Relaxed structures from a DFT study of Si2H6 adsorbed on W(110), with half a layer of O in threefold hollows (2×1)

They can include metastable forms and reference structures, such as a clean host or a free molecule. Learned potentials proposed many of the starting structures, and made any amorphous part.

A slab (H6O8Si2W64), relaxed in vdW-DF2 with the first 32 atoms held:
80
Lattice="11.2424 0 0 -3.7475 10.5994 0 0 0 29.7714" pbc="T T F"
W 0.937 1.325 5.133
W 3.747 1.325 5.133
W 6.558 1.325 5.133
W 9.369 1.325 5.133
W 0 3.975 5.133
W 2.811 3.975 5.133
W 5.622 3.975 5.133
W 8.431 3.975 5.133
W -0.937 6.625 5.133
W 1.873 6.625 5.133
W 4.684 6.625 5.133
W 7.495 6.625 5.133
W -1.874 9.274 5.133
W 0.937 9.274 5.133
W 3.747 9.274 5.133
W 6.558 9.274 5.133
W 0 0 7.428
W 2.811 0 7.428
W 5.622 0 7.428
W 8.431 0 7.428
W -0.937 2.65 7.428
W 1.873 2.65 7.428
W 4.684 2.65 7.428
W 7.495 2.65 7.428
W -1.874 5.299 7.428
W 0.937 5.299 7.428
W 3.747 5.299 7.428
W 6.558 5.299 7.428
W -2.811 7.95 7.428
W 0 7.95 7.428
W 2.811 7.95 7.428
W 5.622 7.95 7.428
W 3.726 1.334 9.691
W 6.555 1.331 9.735
W 9.378 1.332 9.74
W 2.793 4 9.689
W 5.617 3.983 9.735
W 8.442 3.975 9.734
W -0.939 6.647 9.748
W 4.679 6.635 9.746
W 7.491 6.63 9.719
W 1.856 6.653 9.694
W 0.918 9.294 9.687
W 3.741 9.28 9.742
W 6.548 9.281 9.724
W 0.911 1.358 9.772
W -0.013 4.008 9.777
W -1.901 9.294 9.767
W 5.479 0.079 11.949
W 4.555 2.738 11.936
W 3.624 5.397 11.949
W 1.907 2.619 11.993
W 7.458 2.583 11.994
W 0.96 5.262 11.998
W 6.548 5.257 11.998
W 0.023 7.904 12.002
W 5.649 7.905 12.024
W 2.693 8.034 11.952
W 8.328 8.031 11.99
W 4.643 10.541 11.99
W -0.908 10.56 12.004
W 11.082 0.029 12.109
W 9.218 5.335 12.068
W 10.138 2.674 12.209
O 6.952 0.877 13.172
O 1.579 0.975 13.214
O 0.663 3.643 13.245
O 6.024 3.552 13.159
O 5.109 6.199 13.168
O -0.374 6.28 13.2
O -1.429 8.849 13.182
O 4.179 8.837 13.172
H 8.589 5.309 13.878
H 7.091 10.247 13.986
Si 10.285 1.123 14.424
Si 9.197 3.853 14.38
H 9.029 0.692 15.088
H 7.958 3.436 15.079
H 0.054 1.469 15.449
H -1.046 4.278 15.388

A slab (H6O8Si2W64), relaxed in RPBE with the first 32 atoms held:
80
Lattice="11.0749 0 0 -3.6916 10.4415 0 0 0 29.3277" pbc="T T F"
W 0.923 1.306 5.057
W 3.691 1.306 5.057
W 6.46 1.306 5.057
W 9.229 1.306 5.057
W 0 3.916 5.057
W 2.769 3.916 5.057
W 5.538 3.916 5.057
W 8.306 3.916 5.057
W -0.923 6.526 5.057
W 1.846 6.526 5.057
W 4.615 6.526 5.057
W 7.383 6.526 5.057
W -1.846 9.136 5.057
W 0.923 9.136 5.057
W 3.691 9.136 5.057
W 6.46 9.136 5.057
W 0 0 7.317
W 2.769 0 7.317
W 5.538 0 7.317
W 8.306 0 7.317
W -0.923 2.61 7.317
W 1.846 2.61 7.317
W 4.615 2.61 7.317
W 7.384 2.61 7.317
W -1.846 5.22 7.317
W 0.923 5.22 7.317
W 3.691 5.22 7.317
W 6.46 5.22 7.317
W -2.769 7.831 7.317
W 0 7.831 7.317
W 2.769 7.831 7.317
W 5.538 7.831 7.317
W 3.67 1.313 9.546
W 2.752 3.94 9.545
W 0.904 9.153 9.544
W 0.903 1.337 9.614
W 6.456 1.31 9.588
W 9.235 1.311 9.596
W -0.013 3.949 9.621
W 5.532 3.924 9.59
W 8.311 3.915 9.588
W -0.926 6.549 9.597
W 4.61 6.536 9.6
W 7.379 6.53 9.582
W 1.828 6.552 9.55
W 3.684 9.142 9.596
W 6.448 9.143 9.58
W -1.876 9.154 9.62
W 4.5 2.697 11.75
W 5.409 0.078 11.761
W 1.865 2.579 11.808
W 7.331 2.551 11.818
W 0.929 5.187 11.814
W 6.445 5.187 11.833
W 3.587 5.317 11.765
W 0.005 7.783 11.818
W 5.545 7.796 11.842
W 2.665 7.914 11.768
W 8.217 7.92 11.814
W -0.912 10.404 11.822
W 4.561 10.393 11.822
W 10.933 0.037 11.929
W 9.102 5.253 11.889
W 10.02 2.647 11.979
O 6.838 0.87 12.996
O 1.564 0.964 13.046
O 5.923 3.499 12.986
O 5.036 6.112 12.998
O -0.366 6.181 13.034
O -1.39 8.719 13.01
O 4.117 8.706 13.002
O 0.658 3.586 13.064
H 8.29 5.279 13.564
H 6.996 10.012 13.723
Si 10.066 1.115 14.148
Si 9.041 3.752 14.105
H 8.805 0.635 14.797
H 7.771 3.377 14.801
H -0.013 1.401 15.23
H -1.078 4.229 15.155
